Relaxed surfaces of ThGa2 (I41/amd)

Miller indices refer to the conventional cell with roughly a = 4.2 Å, c = 14.5 Å. A slab's termination, or an adsorbate's site, needn't be the most stable one. Unless it was free, the lattice is the bulk crystal's, which may come from another functional.

A (112) slab (20 Ga and 10 Th atoms), relaxed in PBEsol:
30
Lattice="5.9569 0 0 0 7.8768 0 0 0 27.5669" pbc="T T F"
Ga 3.412 0.187 7.832
Ga 5.523 4.125 7.832
Th 0.72 1.411 8.378
Th 2.259 5.349 8.378
Ga 3.749 2.539 8.606
Ga 5.187 6.478 8.606
Ga 2.285 3.074 10.56
Ga 0.694 7.012 10.56
Th 3.731 0.28 11.027
Th 5.204 4.219 11.027
Ga 0.746 1.406 11.472
Ga 2.233 5.345 11.472
Ga 5.228 1.961 13.336
Ga 3.707 5.9 13.336
Th 2.236 3.092 13.783
Th 0.743 7.03 13.783
Ga 3.707 0.284 14.231
Ga 5.228 4.223 14.231
Ga 2.233 0.839 16.095
Ga 0.746 4.778 16.095
Th 5.204 1.965 16.54
Th 3.731 5.904 16.54
Ga 2.285 3.11 17.007
Ga 0.694 7.049 17.007
Ga 3.749 3.645 18.961
Ga 5.187 7.583 18.961
Th 2.259 0.835 19.189
Th 0.72 4.773 19.189
Ga 5.523 2.059 19.735
Ga 3.412 5.997 19.735

A (110) slab (40 Ga and 20 Th atoms), relaxed in PBEsol:
60
Lattice="5.9569 0 0 0 14.5839 0 0 0 30.5123" pbc="T T F"
Ga 3.464 7.895 7.888
Ga 3.982 10.334 7.888
Th 0.745 9.115 8.017
Ga 5.204 6.659 9.194
Ga 2.242 11.571 9.194
Ga 5.553 4.2 9.358
Th 2.269 5.569 9.384
Th 5.177 12.661 9.384
Ga 1.893 14.03 9.358
Ga 3.694 0.585 10.624
Ga 3.752 3.061 10.624
Th 0.745 1.823 10.799
Ga 0.668 7.889 10.841
Th 3.723 9.115 10.846
Ga 0.821 10.341 10.841
Ga 2.269 4.237 12.253
Th 5.2 5.482 12.284
Ga 2.24 6.682 12.275
Ga 5.206 11.548 12.275
Th 2.246 12.747 12.284
Ga 5.177 13.993 12.253
Ga 0.765 0.607 13.721
Th 3.723 1.823 13.702
Ga 0.724 3.039 13.721
Ga 3.693 7.901 13.814
Th 0.745 9.115 13.813
Ga 3.753 10.329 13.814
Ga 5.222 4.253 15.258
Th 2.224 5.469 15.256
Ga 5.222 6.685 15.254
Ga 2.224 11.545 15.254
Th 5.222 12.761 15.256
Ga 2.224 13.976 15.258
Ga 3.753 0.609 16.698
Th 0.745 1.823 16.699
Ga 3.693 3.037 16.698
Ga 0.724 7.898 16.792
Th 3.723 9.115 16.81
Ga 0.765 10.331 16.792
Ga 2.24 4.256 18.237
Th 5.2 5.456 18.229
Th 2.246 12.774 18.229
Ga 5.206 13.974 18.237
Ga 2.269 6.701 18.259
Ga 5.177 11.529 18.259
Ga 0.821 0.597 19.672
Th 3.723 1.823 19.666
Ga 0.668 3.049 19.672
Th 0.745 9.115 19.713
Ga 3.752 7.877 19.888
Ga 3.694 10.353 19.888
Th 2.269 5.369 21.128
Th 5.177 12.861 21.128
Ga 5.553 6.738 21.154
Ga 1.893 11.492 21.154
Ga 5.204 4.279 21.319
Ga 2.242 13.951 21.319
Th 0.745 1.823 22.496
Ga 3.982 0.603 22.624
Ga 3.464 3.042 22.624

A (105) slab (20 Ga and 10 Th atoms), relaxed in PBEsol:
30
Lattice="4.2122 0 0 -2.1061 12.8087 0 0 0 26.2143" pbc="T T F"
Ga 1.053 9.351 7.836
Ga 1.053 4.851 8.027
Th -1.053 7.208 8.107
Ga 1.053 2.298 8.201
Th 3.159 0.008 8.715
Ga -1.053 10.382 8.688
Ga 1.053 6.156 10.192
Th 3.159 3.759 10.366
Ga 1.053 1.395 10.569
Ga -1.053 11.745 10.779
Th 1.053 9.335 11.022
Ga -1.053 6.904 11.215
Ga 1.053 2.796 12.569
Th 3.159 0.341 12.791
Ga -1.053 10.727 13.005
Ga -1.053 8.298 13.209
Th 1.053 5.875 13.423
Ga 3.159 3.42 13.645
Ga -1.053 12.121 15
Th 1.053 9.69 15.193
Ga -1.053 7.28 15.436
Ga 3.159 4.821 15.645
Th 1.053 2.457 15.848
Ga 3.159 0.061 16.022
Th 1.053 6.209 17.499
Ga -1.053 8.643 17.526
Ga 3.159 3.918 18.013
Th -1.053 11.817 18.107
Ga 3.159 1.365 18.187
Ga 1.053 9.674 18.378

A (103) slab (20 Ga and 10 Th atoms), relaxed in PBEsol:
30
Lattice="4.2122 0 0 -2.1061 9.6485 0 0 0 30.7437" pbc="T T F"
Ga 1.053 7.709 7.704
Ga 3.159 2.007 8.716
Th -1.053 5.619 8.662
Ga 1.053 3.265 9.154
Th -1.053 9.594 9.441
Ga 1.053 7.353 10.188
Ga 1.053 5.007 10.958
Th 3.159 2.762 11.766
Ga 1.053 9.15 11.832
Ga 1.053 0.467 12.577
Th -1.053 6.869 12.581
Ga 1.053 4.586 13.367
Ga 1.053 2.287 14.174
Th 3.159 0.001 14.986
Ga 1.053 6.408 14.985
Th 3.159 4.119 15.758
Ga -1.053 7.36 15.759
Ga 1.053 1.833 16.57
Ga -1.053 9.183 17.376
Ga 1.053 3.654 18.167
Th 1.053 6.9 18.162
Ga 3.159 4.619 18.912
Th 3.159 1.358 18.978
Ga -1.053 8.762 19.786
Ga -1.053 6.416 20.555
Th 1.053 4.175 21.302
Ga 1.053 0.855 21.59
Ga 3.159 2.113 22.027
Th 1.053 8.15 22.081
Ga -1.053 6.059 23.04
